Relaxed structures from a DFT study of an adlayer of NO on Rh(111)

They can include metastable forms and reference structures, such as a clean host or a free molecule. Learned potentials proposed many of the starting structures, and made any amorphous part.

A slab (NORh64), relaxed in rev-vdW-DF2 with the first 32 atoms held:
66
Lattice="10.7803 0 0 -5.3901 9.336 0 0 0 22.5" pbc="T T F"
Rh 0 1.556 6
Rh 2.695 1.556 6
Rh 5.39 1.556 6
Rh 8.085 1.556 6
Rh -1.347 3.89 6
Rh 1.347 3.89 6
Rh 4.043 3.89 6
Rh 6.738 3.89 6
Rh -2.695 6.224 6
Rh 0 6.224 6
Rh 2.695 6.224 6
Rh 5.39 6.224 6
Rh -4.043 8.558 6
Rh -1.348 8.558 6
Rh 1.348 8.558 6
Rh 4.043 8.558 6
Rh 1.347 0.778 8.2
Rh 4.043 0.778 8.2
Rh 6.738 0.778 8.2
Rh 9.433 0.778 8.2
Rh 0 3.112 8.2
Rh 2.695 3.112 8.2
Rh 5.39 3.112 8.2
Rh 8.085 3.112 8.2
Rh -1.347 5.446 8.2
Rh 1.347 5.446 8.2
Rh 4.043 5.446 8.2
Rh 6.738 5.446 8.2
Rh -2.695 7.78 8.2
Rh 0 7.78 8.2
Rh 2.695 7.78 8.2
Rh 5.39 7.78 8.2
Rh 5.385 0.001 10.36
Rh 8.086 0 10.359
Rh 1.345 2.335 10.364
Rh 4.037 2.338 10.364
Rh 6.735 2.339 10.36
Rh 9.429 2.337 10.367
Rh -0.005 4.672 10.362
Rh 2.694 4.671 10.364
Rh 5.395 4.676 10.371
Rh 8.078 4.677 10.366
Rh -1.358 7.005 10.366
Rh 1.344 7.005 10.367
Rh 4.048 7.006 10.367
Rh 6.733 7.006 10.362
Rh -2.698 9.329 10.371
Rh 5.391 9.33 10.367
Rh 0.001 1.561 12.532
Rh 2.687 1.563 12.532
Rh 5.384 1.561 12.526
Rh 8.081 1.562 12.527
Rh 6.736 3.848 12.524
Rh -1.349 3.894 12.534
Rh 1.342 3.895 12.529
Rh 4.034 3.896 12.532
Rh -0.003 6.226 12.534
Rh 2.693 6.223 12.532
Rh -1.311 8.583 12.524
Rh 1.342 8.561 12.527
Rh 3.994 8.588 12.525
Rh -2.663 6.207 12.622
Rh 5.356 6.214 12.621
Rh -4.05 8.595 12.621
N -4.041 7.003 13.868
O -4.045 7.006 15.077

A slab (NORh64), relaxed in rev-vdW-DF2 with the first 32 atoms held:
66
Lattice="10.7803 0 0 -5.3901 9.336 0 0 0 22.5" pbc="T T F"
Rh 0 1.556 6
Rh 2.695 1.556 6
Rh 5.39 1.556 6
Rh 8.085 1.556 6
Rh -1.347 3.89 6
Rh 1.347 3.89 6
Rh 4.043 3.89 6
Rh 6.738 3.89 6
Rh -2.695 6.224 6
Rh 0 6.224 6
Rh 2.695 6.224 6
Rh 5.39 6.224 6
Rh -4.043 8.558 6
Rh -1.348 8.558 6
Rh 1.348 8.558 6
Rh 4.043 8.558 6
Rh 1.347 0.778 8.2
Rh 4.043 0.778 8.2
Rh 6.738 0.778 8.2
Rh 9.433 0.778 8.2
Rh 0 3.112 8.2
Rh 2.695 3.112 8.2
Rh 5.39 3.112 8.2
Rh 8.085 3.112 8.2
Rh -1.347 5.446 8.2
Rh 1.347 5.446 8.2
Rh 4.043 5.446 8.2
Rh 6.738 5.446 8.2
Rh -2.695 7.78 8.2
Rh 0 7.78 8.2
Rh 2.695 7.78 8.2
Rh 5.39 7.78 8.2
Rh 2.691 0.005 10.366
Rh 5.387 0.002 10.362
Rh 10.773 0.001 10.365
Rh 1.346 2.335 10.365
Rh 4.036 2.335 10.366
Rh 6.733 2.333 10.363
Rh 9.428 2.332 10.365
Rh 0 4.673 10.365
Rh 2.691 4.674 10.366
Rh 5.38 4.673 10.364
Rh 8.079 4.672 10.358
Rh -1.349 7.006 10.363
Rh 1.347 7.008 10.373
Rh 4.034 7.007 10.368
Rh 6.729 7.008 10.364
Rh 2.69 9.333 10.372
Rh -0.011 1.555 12.527
Rh 2.689 1.56 12.534
Rh 5.387 1.556 12.528
Rh 8.074 1.609 12.532
Rh -1.349 3.891 12.527
Rh 1.343 3.9 12.527
Rh 4.032 3.902 12.529
Rh 6.728 3.893 12.527
Rh -2.702 6.23 12.527
Rh -0.051 6.207 12.531
Rh 5.425 6.204 12.535
Rh -4.058 8.561 12.529
Rh -1.349 8.561 12.528
Rh 2.691 6.207 12.63
Rh 1.314 8.577 12.644
Rh 4.056 8.57 12.629
N 2.688 7.786 13.907
O 2.691 7.786 15.115

A slab (N4O4Rh64), relaxed in rev-vdW-DF2 with the first 32 atoms held:
72
Lattice="10.7803 0 0 -5.3901 9.336 0 0 0 22.5" pbc="T T F"
Rh 0 1.556 6
Rh 2.695 1.556 6
Rh 5.39 1.556 6
Rh 8.085 1.556 6
Rh -1.347 3.89 6
Rh 1.347 3.89 6
Rh 4.043 3.89 6
Rh 6.738 3.89 6
Rh -2.695 6.224 6
Rh 0 6.224 6
Rh 2.695 6.224 6
Rh 5.39 6.224 6
Rh -4.043 8.558 6
Rh -1.348 8.558 6
Rh 1.348 8.558 6
Rh 4.043 8.558 6
Rh 1.347 0.778 8.2
Rh 4.043 0.778 8.2
Rh 6.738 0.778 8.2
Rh 9.433 0.778 8.2
Rh 0 3.112 8.2
Rh 2.695 3.112 8.2
Rh 5.39 3.112 8.2
Rh 8.085 3.112 8.2
Rh -1.347 5.446 8.2
Rh 1.347 5.446 8.2
Rh 4.043 5.446 8.2
Rh 6.738 5.446 8.2
Rh -2.695 7.78 8.2
Rh 0 7.78 8.2
Rh 2.695 7.78 8.2
Rh 5.39 7.78 8.2
Rh 2.69 0.01 10.368
Rh 5.381 0.005 10.362
Rh 8.08 0.01 10.368
Rh 10.771 0.005 10.362
Rh 1.357 2.328 10.368
Rh 4.031 2.333 10.368
Rh 6.747 2.329 10.368
Rh 9.422 2.333 10.368
Rh -0.005 4.678 10.368
Rh 2.686 4.673 10.362
Rh 5.385 4.678 10.368
Rh 8.076 4.673 10.362
Rh -1.338 6.996 10.368
Rh 1.336 7.001 10.368
Rh 4.052 6.996 10.368
Rh 6.727 7.001 10.368
Rh 2.685 1.561 12.497
Rh 8.076 1.561 12.497
Rh -0.009 6.23 12.497
Rh 5.38 6.229 12.497
Rh -0.009 1.588 12.617
Rh 5.381 1.588 12.617
Rh -1.339 3.885 12.62
Rh 1.315 3.881 12.617
Rh 4.051 3.885 12.62
Rh 6.705 3.881 12.617
Rh -2.704 6.256 12.617
Rh 2.686 6.256 12.617
Rh -1.38 8.549 12.617
Rh 4.01 8.549 12.617
Rh -4.034 8.553 12.62
Rh 1.356 8.553 12.62
N 5.377 0.008 13.89
N 10.767 0.007 13.89
N 2.682 4.675 13.89
N 8.072 4.675 13.89
O 5.372 0.01 15.095
O 10.762 0.01 15.095
O 2.677 4.679 15.095
O 8.067 4.678 15.095

A slab (N4O4Rh64), relaxed in rev-vdW-DF2 with the first 32 atoms held:
72
Lattice="10.7803 0 0 -5.3901 9.336 0 0 0 22.5" pbc="T T F"
Rh 0 1.556 6
Rh 2.695 1.556 6
Rh 5.39 1.556 6
Rh 8.085 1.556 6
Rh -1.347 3.89 6
Rh 1.347 3.89 6
Rh 4.043 3.89 6
Rh 6.738 3.89 6
Rh -2.695 6.224 6
Rh 0 6.224 6
Rh 2.695 6.224 6
Rh 5.39 6.224 6
Rh -4.043 8.558 6
Rh -1.348 8.558 6
Rh 1.348 8.558 6
Rh 4.043 8.558 6
Rh 1.347 0.778 8.2
Rh 4.043 0.778 8.2
Rh 6.738 0.778 8.2
Rh 9.433 0.778 8.2
Rh 0 3.112 8.2
Rh 2.695 3.112 8.2
Rh 5.39 3.112 8.2
Rh 8.085 3.112 8.2
Rh -1.347 5.446 8.2
Rh 1.347 5.446 8.2
Rh 4.043 5.446 8.2
Rh 6.738 5.446 8.2
Rh -2.695 7.78 8.2
Rh 0 7.78 8.2
Rh 2.695 7.78 8.2
Rh 5.39 7.78 8.2
Rh -0.003 0.009 10.374
Rh 2.686 0.002 10.369
Rh 5.389 0.001 10.368
Rh 8.081 0.006 10.362
Rh -1.346 2.332 10.374
Rh 1.338 2.336 10.351
Rh 4.04 2.331 10.353
Rh 6.746 2.329 10.369
Rh -2.691 4.665 10.352
Rh -0.014 4.667 10.376
Rh 2.686 4.665 10.357
Rh 5.395 4.67 10.354
Rh -1.349 6.998 10.375
Rh 1.343 7.006 10.367
Rh 4.035 7.011 10.353
Rh 6.737 7.002 10.354
Rh 5.342 1.626 12.528
Rh 4.08 3.917 12.516
Rh 2.726 6.162 12.521
Rh 5.341 6.262 12.518
Rh -4.031 8.517 12.523
Rh 8.083 1.536 12.605
Rh 0.015 1.567 12.6
Rh 2.727 1.552 12.612
Rh -1.368 3.908 12.59
Rh 1.35 3.929 12.613
Rh 6.707 3.875 12.619
Rh -2.744 6.24 12.616
Rh 0.038 6.245 12.62
Rh 4.059 8.547 12.621
Rh -1.361 8.572 12.641
Rh 1.341 8.56 12.684
N 8.137 0.021 13.941
N 1.358 2.342 13.883
N 8.068 4.676 13.888
N -0.053 7.761 13.968
O 8.189 0.064 15.142
O 1.341 2.344 15.088
O 8.078 4.677 15.094
O -0.103 7.727 15.169

A slab (N4O4Rh64), relaxed in rev-vdW-DF2 with the first 32 atoms held:
72
Lattice="10.7803 0 0 -5.3901 9.336 0 0 0 22.5" pbc="T T F"
Rh 0 1.556 6
Rh 2.695 1.556 6
Rh 5.39 1.556 6
Rh 8.085 1.556 6
Rh -1.347 3.89 6
Rh 1.347 3.89 6
Rh 4.043 3.89 6
Rh 6.738 3.89 6
Rh -2.695 6.224 6
Rh 0 6.224 6
Rh 2.695 6.224 6
Rh 5.39 6.224 6
Rh -4.043 8.558 6
Rh -1.348 8.558 6
Rh 1.348 8.558 6
Rh 4.043 8.558 6
Rh 1.347 0.778 8.2
Rh 4.043 0.778 8.2
Rh 6.738 0.778 8.2
Rh 9.433 0.778 8.2
Rh 0 3.112 8.2
Rh 2.695 3.112 8.2
Rh 5.39 3.112 8.2
Rh 8.085 3.112 8.2
Rh -1.347 5.446 8.2
Rh 1.347 5.446 8.2
Rh 4.043 5.446 8.2
Rh 6.738 5.446 8.2
Rh -2.695 7.78 8.2
Rh 0 7.78 8.2
Rh 2.695 7.78 8.2
Rh 5.39 7.78 8.2
Rh -0.005 0.007 10.362
Rh 2.689 0.005 10.351
Rh 5.382 0.002 10.362
Rh 1.34 2.336 10.362
Rh 4.047 2.333 10.38
Rh 6.733 2.341 10.362
Rh 9.427 2.338 10.351
Rh 0.005 4.667 10.38
Rh 2.69 4.675 10.361
Rh 5.384 4.673 10.351
Rh 8.077 4.67 10.362
Rh -4.038 7 10.38
Rh -1.352 7.009 10.362
Rh 1.342 7.006 10.351
Rh 4.035 7.004 10.361
Rh 2.699 9.334 10.38
Rh 5.423 1.539 12.519
Rh 1.38 3.873 12.519
Rh -2.663 6.207 12.519
Rh 4.075 8.541 12.519
Rh -0.028 1.574 12.6
Rh 2.672 1.591 12.624
Rh 8.044 1.56 12.624
Rh -1.371 3.925 12.624
Rh 4.001 3.895 12.624
Rh 6.709 3.908 12.6
Rh -0.041 6.228 12.624
Rh 2.667 6.242 12.6
Rh 5.367 6.26 12.624
Rh -4.084 8.562 12.624
Rh -1.376 8.576 12.599
Rh 1.324 8.594 12.624
N 2.682 0.009 13.895
N 9.42 2.343 13.895
N 5.377 4.677 13.895
N 1.335 7.011 13.895
O 2.686 0.006 15.099
O 9.424 2.34 15.1
O 5.381 4.674 15.1
O 1.338 7.008 15.099

A slab (N4O4Rh64), relaxed in rev-vdW-DF2 with the first 32 atoms held:
72
Lattice="10.7803 0 0 -5.3901 9.336 0 0 0 22.5" pbc="T T F"
Rh 0 1.556 6
Rh 2.695 1.556 6
Rh 5.39 1.556 6
Rh 8.085 1.556 6
Rh -1.347 3.89 6
Rh 1.347 3.89 6
Rh 4.043 3.89 6
Rh 6.738 3.89 6
Rh -2.695 6.224 6
Rh 0 6.224 6
Rh 2.695 6.224 6
Rh 5.39 6.224 6
Rh -4.043 8.558 6
Rh -1.348 8.558 6
Rh 1.348 8.558 6
Rh 4.043 8.558 6
Rh 1.347 0.778 8.2
Rh 4.043 0.778 8.2
Rh 6.738 0.778 8.2
Rh 9.433 0.778 8.2
Rh 0 3.112 8.2
Rh 2.695 3.112 8.2
Rh 5.39 3.112 8.2
Rh 8.085 3.112 8.2
Rh -1.347 5.446 8.2
Rh 1.347 5.446 8.2
Rh 4.043 5.446 8.2
Rh 6.738 5.446 8.2
Rh -2.695 7.78 8.2
Rh 0 7.78 8.2
Rh 2.695 7.78 8.2
Rh 5.39 7.78 8.2
Rh -1.349 2.342 10.36
Rh 1.356 2.337 10.359
Rh 4.034 2.334 10.373
Rh 6.735 2.333 10.356
Rh -2.7 4.677 10.37
Rh 0.001 4.676 10.361
Rh 2.689 4.675 10.358
Rh 5.39 4.677 10.365
Rh -1.347 7.004 10.373
Rh 1.335 6.997 10.38
Rh 4.046 6.997 10.372
Rh 6.735 7.003 10.358
Rh -2.692 9.332 10.361
Rh -0.009 9.334 10.356
Rh 2.692 9.331 10.357
Rh 5.388 9.33 10.369
Rh 2.637 1.54 12.51
Rh -0.012 1.575 12.53
Rh 8.118 1.593 12.513
Rh 6.687 3.835 12.525
Rh 3.989 8.587 12.529
Rh 5.397 1.589 12.617
Rh -1.369 3.879 12.633
Rh 1.345 3.859 12.613
Rh 4.063 3.895 12.621
Rh -0.039 6.213 12.605
Rh 5.403 6.241 12.603
Rh 2.691 6.257 12.61
Rh -4.052 8.586 12.621
Rh -1.351 8.609 12.6
Rh 1.369 8.557 12.613
Rh -2.705 6.225 12.683
N 5.394 0.014 13.887
N 2.682 4.672 13.885
N 6.681 7.049 13.947
N -1.302 5.414 13.969
O 5.379 0.003 15.092
O 2.67 4.674 15.09
O 6.621 7.075 15.147
O -1.246 5.398 15.169

A slab (N6O6Rh64), relaxed in rev-vdW-DF2 with the first 32 atoms held:
76
Lattice="10.7803 0 0 -5.3901 9.336 0 0 0 22.5" pbc="T T F"
Rh 0 1.556 6
Rh 2.695 1.556 6
Rh 5.39 1.556 6
Rh 8.085 1.556 6
Rh -1.347 3.89 6
Rh 1.347 3.89 6
Rh 4.043 3.89 6
Rh 6.738 3.89 6
Rh -2.695 6.224 6
Rh 0 6.224 6
Rh 2.695 6.224 6
Rh 5.39 6.224 6
Rh -4.043 8.558 6
Rh -1.348 8.558 6
Rh 1.348 8.558 6
Rh 4.043 8.558 6
Rh 1.347 0.778 8.2
Rh 4.043 0.778 8.2
Rh 6.738 0.778 8.2
Rh 9.433 0.778 8.2
Rh 0 3.112 8.2
Rh 2.695 3.112 8.2
Rh 5.39 3.112 8.2
Rh 8.085 3.112 8.2
Rh -1.347 5.446 8.2
Rh 1.347 5.446 8.2
Rh 4.043 5.446 8.2
Rh 6.738 5.446 8.2
Rh -2.695 7.78 8.2
Rh 0 7.78 8.2
Rh 2.695 7.78 8.2
Rh 5.39 7.78 8.2
Rh 2.699 -0.001 10.353
Rh 5.388 0.003 10.361
Rh 8.089 0.001 10.359
Rh 10.775 0 10.38
Rh 1.35 2.336 10.351
Rh 4.038 2.335 10.382
Rh 6.738 2.334 10.366
Rh 9.426 2.342 10.36
Rh 0.002 4.669 10.372
Rh 2.693 4.671 10.358
Rh 5.392 4.666 10.366
Rh 8.075 4.665 10.39
Rh -1.344 7 10.371
Rh 1.339 6.998 10.386
Rh 4.048 7.001 10.362
Rh 6.737 6.999 10.357
Rh 2.602 1.515 12.513
Rh 3.985 8.531 12.517
Rh 8.132 1.548 12.6
Rh 0.015 1.569 12.626
Rh 1.397 3.875 12.6
Rh 6.663 3.855 12.593
Rh -0.039 6.209 12.608
Rh 2.699 6.242 12.619
Rh 5.401 6.272 12.599
Rh -4.032 8.575 12.623
Rh -1.341 8.613 12.598
Rh 1.36 8.565 12.612
Rh 5.384 1.563 12.69
Rh -1.356 3.898 12.674
Rh 4.037 3.893 12.698
Rh -2.699 6.225 12.673
N -0.005 9.271 13.95
N 9.427 2.278 13.953
N 5.429 3.145 14.024
N 2.625 4.711 13.961
N -1.3 5.484 14.007
N 6.679 7.039 13.953
O -0.017 9.198 15.149
O 9.407 2.22 15.153
O 5.495 3.183 15.22
O 2.555 4.738 15.159
O -1.247 5.519 15.204
O 6.623 7.053 15.152

A slab (N6O6Rh64), relaxed in rev-vdW-DF2 with the first 32 atoms held:
76
Lattice="10.7803 0 0 -5.3901 9.336 0 0 0 22.5" pbc="T T F"
Rh 0 1.556 6
Rh 2.695 1.556 6
Rh 5.39 1.556 6
Rh 8.085 1.556 6
Rh -1.347 3.89 6
Rh 1.347 3.89 6
Rh 4.043 3.89 6
Rh 6.738 3.89 6
Rh -2.695 6.224 6
Rh 0 6.224 6
Rh 2.695 6.224 6
Rh 5.39 6.224 6
Rh -4.043 8.558 6
Rh -1.348 8.558 6
Rh 1.348 8.558 6
Rh 4.043 8.558 6
Rh 1.347 0.778 8.2
Rh 4.043 0.778 8.2
Rh 6.738 0.778 8.2
Rh 9.433 0.778 8.2
Rh 0 3.112 8.2
Rh 2.695 3.112 8.2
Rh 5.39 3.112 8.2
Rh 8.085 3.112 8.2
Rh -1.347 5.446 8.2
Rh 1.347 5.446 8.2
Rh 4.043 5.446 8.2
Rh 6.738 5.446 8.2
Rh -2.695 7.78 8.2
Rh 0 7.78 8.2
Rh 2.695 7.78 8.2
Rh 5.39 7.78 8.2
Rh 2.701 0 10.36
Rh 5.391 0.005 10.369
Rh 1.352 2.338 10.356
Rh 4.042 2.335 10.385
Rh 6.736 2.334 10.367
Rh 9.424 2.335 10.351
Rh 0.006 4.668 10.36
Rh 2.697 4.673 10.37
Rh 5.388 4.667 10.369
Rh 8.07 4.665 10.384
Rh -1.343 7.006 10.356
Rh 1.347 7.002 10.385
Rh 4.04 7.003 10.367
Rh 6.729 7.003 10.351
Rh 2.693 9.335 10.369
Rh 5.375 9.333 10.384
Rh 2.612 1.522 12.514
Rh -0.083 6.19 12.514
Rh 0.023 1.56 12.611
Rh 8.122 1.583 12.585
Rh -1.339 3.924 12.617
Rh 1.374 3.912 12.603
Rh 6.691 3.87 12.598
Rh -2.672 6.228 12.61
Rh 5.427 6.251 12.586
Rh 3.995 8.539 12.597
Rh -4.034 8.592 12.617
Rh -1.321 8.579 12.603
Rh 5.38 1.562 12.695
Rh 4.035 3.892 12.703
Rh 2.685 6.231 12.695
Rh 1.339 8.56 12.703
N -1.349 2.344 13.895
N -4.044 7.012 13.895
N 5.447 3.16 14.023
N 2.628 4.643 14.007
N 2.753 7.827 14.022
N -0.066 9.311 14.007
O 9.412 2.331 15.098
O 6.714 6.997 15.098
O 5.512 3.198 15.219
O 2.561 4.608 15.203
O 2.819 7.864 15.218
O -0.132 9.275 15.204

A slab (N6O6Rh64), relaxed in rev-vdW-DF2 with the first 32 atoms held:
76
Lattice="10.7803 0 0 -5.3901 9.336 0 0 0 22.5" pbc="T T F"
Rh 0 1.556 6
Rh 2.695 1.556 6
Rh 5.39 1.556 6
Rh 8.085 1.556 6
Rh -1.347 3.89 6
Rh 1.347 3.89 6
Rh 4.043 3.89 6
Rh 6.738 3.89 6
Rh -2.695 6.224 6
Rh 0 6.224 6
Rh 2.695 6.224 6
Rh 5.39 6.224 6
Rh -4.043 8.558 6
Rh -1.348 8.558 6
Rh 1.348 8.558 6
Rh 4.043 8.558 6
Rh 1.347 0.778 8.2
Rh 4.043 0.778 8.2
Rh 6.738 0.778 8.2
Rh 9.433 0.778 8.2
Rh 0 3.112 8.2
Rh 2.695 3.112 8.2
Rh 5.39 3.112 8.2
Rh 8.085 3.112 8.2
Rh -1.347 5.446 8.2
Rh 1.347 5.446 8.2
Rh 4.043 5.446 8.2
Rh 6.738 5.446 8.2
Rh -2.695 7.78 8.2
Rh 0 7.78 8.2
Rh 2.695 7.78 8.2
Rh 5.39 7.78 8.2
Rh 8.091 0.002 10.347
Rh 5.383 0.006 10.355
Rh 10.779 -0.001 10.383
Rh -1.348 2.34 10.357
Rh 1.342 2.33 10.365
Rh 4.034 2.329 10.377
Rh 6.741 2.333 10.377
Rh -0.002 4.668 10.366
Rh 2.693 4.668 10.36
Rh 5.395 4.669 10.366
Rh 8.078 4.67 10.379
Rh -4.039 7.005 10.367
Rh -1.346 7.01 10.37
Rh 1.34 7.011 10.37
Rh 4.044 7.01 10.357
Rh -2.694 9.333 10.373
Rh 3.949 8.509 12.507
Rh 8.14 1.531 12.604
Rh 2.617 1.567 12.605
Rh -1.38 3.89 12.615
Rh 1.388 3.925 12.607
Rh 4.047 3.867 12.623
Rh 6.711 3.872 12.611
Rh -2.682 6.221 12.607
Rh -0.02 6.189 12.614
Rh 2.704 6.229 12.621
Rh 5.362 6.249 12.612
Rh -1.3 8.549 12.589
Rh 1.359 8.602 12.615
Rh -0.006 1.557 12.696
Rh 5.373 1.561 12.678
Rh -4.049 8.563 12.679
N 1.348 5.45 13.934
N 6.725 6.942 13.936
N 1.383 0.804 14.019
N 9.366 2.375 13.962
N 5.396 3.176 13.973
N -0.002 9.283 13.953
O 1.334 5.442 15.136
O 6.72 6.872 15.136
O 1.446 0.836 15.215
O 9.3 2.408 15.161
O 5.396 3.24 15.172
O -0.014 9.216 15.152

A slab (N6O6Rh64), relaxed in rev-vdW-DF2 with the first 32 atoms held:
76
Lattice="10.7803 0 0 -5.3901 9.336 0 0 0 22.5" pbc="T T F"
Rh 0 1.556 6
Rh 2.695 1.556 6
Rh 5.39 1.556 6
Rh 8.085 1.556 6
Rh -1.347 3.89 6
Rh 1.347 3.89 6
Rh 4.043 3.89 6
Rh 6.738 3.89 6
Rh -2.695 6.224 6
Rh 0 6.224 6
Rh 2.695 6.224 6
Rh 5.39 6.224 6
Rh -4.043 8.558 6
Rh -1.348 8.558 6
Rh 1.348 8.558 6
Rh 4.043 8.558 6
Rh 1.347 0.778 8.2
Rh 4.043 0.778 8.2
Rh 6.738 0.778 8.2
Rh 9.433 0.778 8.2
Rh 0 3.112 8.2
Rh 2.695 3.112 8.2
Rh 5.39 3.112 8.2
Rh 8.085 3.112 8.2
Rh -1.347 5.446 8.2
Rh 1.347 5.446 8.2
Rh 4.043 5.446 8.2
Rh 6.738 5.446 8.2
Rh -2.695 7.78 8.2
Rh 0 7.78 8.2
Rh 2.695 7.78 8.2
Rh 5.39 7.78 8.2
Rh -0.001 0.001 10.348
Rh 6.735 2.337 10.349
Rh 1.346 7 10.35
Rh 2.692 0.002 10.355
Rh 8.085 0.001 10.381
Rh -1.348 2.335 10.363
Rh 1.34 2.324 10.378
Rh 4.055 2.334 10.377
Rh -0.002 4.668 10.36
Rh 2.689 4.678 10.372
Rh 5.384 4.67 10.356
Rh 8.073 4.671 10.389
Rh -4.034 7.007 10.386
Rh -1.345 6.993 10.384
Rh 4.045 7.003 10.369
Rh -0.002 9.333 10.37
Rh -2.704 6.229 12.514
Rh 5.401 1.538 12.597
Rh -0.034 1.556 12.598
Rh 2.72 1.596 12.618
Rh 8.063 1.579 12.591
Rh -1.347 3.896 12.6
Rh 1.351 3.851 12.62
Rh 3.981 3.903 12.619
Rh 5.382 6.216 12.6
Rh 2.694 6.254 12.595
Rh 1.335 8.546 12.597
Rh -1.372 8.574 12.597
Rh 4.051 8.564 12.597
Rh 6.726 3.903 12.718
Rh -0.017 6.229 12.714
Rh -4.046 8.556 12.718
N -0.026 4.541 13.949
N 2.81 0.06 13.955
N 10.655 0.055 13.951
N 6.745 2.216 13.953
N 5.267 4.755 13.952
N 1.439 7.081 13.951
O 10.598 0.101 15.149
O -0.026 4.483 15.148
O 1.506 7.111 15.149
O 2.858 0.093 15.154
O 6.733 2.143 15.151
O 5.215 4.779 15.151

A slab (N8O8Rh64), relaxed in rev-vdW-DF2 with the first 32 atoms held:
80
Lattice="10.7803 0 0 -5.3901 9.336 0 0 0 22.5" pbc="T T F"
Rh 0 1.556 6
Rh 2.695 1.556 6
Rh 5.39 1.556 6
Rh 8.085 1.556 6
Rh -1.347 3.89 6
Rh 1.347 3.89 6
Rh 4.043 3.89 6
Rh 6.738 3.89 6
Rh -2.695 6.224 6
Rh 0 6.224 6
Rh 2.695 6.224 6
Rh 5.39 6.224 6
Rh -4.043 8.558 6
Rh -1.348 8.558 6
Rh 1.348 8.558 6
Rh 4.043 8.558 6
Rh 1.347 0.778 8.2
Rh 4.043 0.778 8.2
Rh 6.738 0.778 8.2
Rh 9.433 0.778 8.2
Rh 0 3.112 8.2
Rh 2.695 3.112 8.2
Rh 5.39 3.112 8.2
Rh 8.085 3.112 8.2
Rh -1.347 5.446 8.2
Rh 1.347 5.446 8.2
Rh 4.043 5.446 8.2
Rh 6.738 5.446 8.2
Rh -2.695 7.78 8.2
Rh 0 7.78 8.2
Rh 2.695 7.78 8.2
Rh 5.39 7.78 8.2
Rh 5.39 0.004 10.362
Rh 8.085 0 10.364
Rh -1.348 2.338 10.362
Rh 1.347 2.334 10.363
Rh 4.037 2.332 10.399
Rh 6.74 2.332 10.365
Rh 0.003 4.666 10.364
Rh 2.694 4.672 10.361
Rh 5.39 4.668 10.363
Rh 8.079 4.666 10.399
Rh -4.043 7.006 10.362
Rh -1.348 7.002 10.363
Rh 1.341 7 10.399
Rh 4.045 7 10.365
Rh -2.692 9.333 10.365
Rh 5.384 9.334 10.399
Rh 2.619 1.516 12.582
Rh 8.143 1.589 12.583
Rh 1.405 3.922 12.584
Rh 6.661 3.851 12.581
Rh -0.077 6.184 12.581
Rh 5.447 6.256 12.583
Rh 3.966 8.518 12.581
Rh -1.29 8.59 12.583
Rh -0.004 1.558 12.695
Rh 5.387 1.558 12.7
Rh -1.35 3.892 12.701
Rh 4.039 3.892 12.695
Rh -2.699 6.226 12.696
Rh 2.693 6.226 12.7
Rh -4.045 8.56 12.7
Rh 1.344 8.56 12.695
N 1.397 0.817 14.028
N 9.359 2.295 14.014
N 5.439 3.151 14.028
N 2.621 4.629 14.013
N -1.299 5.484 14.029
N 6.664 6.963 14.014
N 2.744 7.818 14.028
N -0.073 9.297 14.013
O 1.464 0.861 15.223
O 9.287 2.25 15.209
O 5.505 3.194 15.223
O 2.55 4.584 15.208
O -1.234 5.527 15.224
O 6.592 6.918 15.209
O 2.809 7.861 15.223
O -0.145 9.252 15.208

A slab (N8O8Rh64), relaxed in rev-vdW-DF2 with the first 32 atoms held:
80
Lattice="10.7803 0 0 -5.3901 9.336 0 0 0 22.5" pbc="T T F"
Rh 0 1.556 6
Rh 2.695 1.556 6
Rh 5.39 1.556 6
Rh 8.085 1.556 6
Rh -1.347 3.89 6
Rh 1.347 3.89 6
Rh 4.043 3.89 6
Rh 6.738 3.89 6
Rh -2.695 6.224 6
Rh 0 6.224 6
Rh 2.695 6.224 6
Rh 5.39 6.224 6
Rh -4.043 8.558 6
Rh -1.348 8.558 6
Rh 1.348 8.558 6
Rh 4.043 8.558 6
Rh 1.347 0.778 8.2
Rh 4.043 0.778 8.2
Rh 6.738 0.778 8.2
Rh 9.433 0.778 8.2
Rh 0 3.112 8.2
Rh 2.695 3.112 8.2
Rh 5.39 3.112 8.2
Rh 8.085 3.112 8.2
Rh -1.347 5.446 8.2
Rh 1.347 5.446 8.2
Rh 4.043 5.446 8.2
Rh 6.738 5.446 8.2
Rh -2.695 7.78 8.2
Rh 0 7.78 8.2
Rh 2.695 7.78 8.2
Rh 5.39 7.78 8.2
Rh 5.39 0.006 10.345
Rh 2.697 9.334 10.347
Rh 1.339 2.334 10.363
Rh 4.039 2.333 10.368
Rh 6.745 2.334 10.372
Rh 9.431 2.334 10.364
Rh -0.002 4.664 10.37
Rh 2.701 4.674 10.358
Rh 5.394 4.686 10.373
Rh 8.08 4.669 10.386
Rh -4.042 7.006 10.378
Rh -1.342 7 10.388
Rh 1.342 7.009 10.395
Rh 4.044 7.006 10.359
Rh -2.693 9.333 10.365
Rh 5.387 9.328 10.394
Rh 8.152 1.539 12.592
Rh 2.623 1.568 12.601
Rh 4.058 3.821 12.605
Rh 1.432 3.91 12.599
Rh 6.68 3.851 12.594
Rh 3.965 8.527 12.584
Rh -1.297 8.589 12.582
Rh 1.329 8.622 12.584
Rh 0.002 1.558 12.698
Rh 5.388 1.558 12.702
Rh -1.376 3.873 12.684
Rh -2.686 6.222 12.66
Rh -0.002 6.178 12.727
Rh 2.687 6.216 12.667
Rh 5.392 6.253 12.701
Rh -4.005 8.572 12.681
N 1.399 0.823 14.026
N 9.369 2.283 14.012
N 5.386 3.172 13.995
N 1.44 5.329 14.016
N -1.422 5.407 14.045
N -3.974 7.022 14.023
N 3.947 7.098 13.991
N -0.006 9.272 13.97
O 1.468 0.858 15.221
O 9.296 2.247 15.207
O 5.387 3.253 15.192
O 1.455 5.259 15.211
O -1.44 5.409 15.24
O -3.967 7.017 15.218
O 3.937 7.173 15.186
O -0.011 9.183 15.167
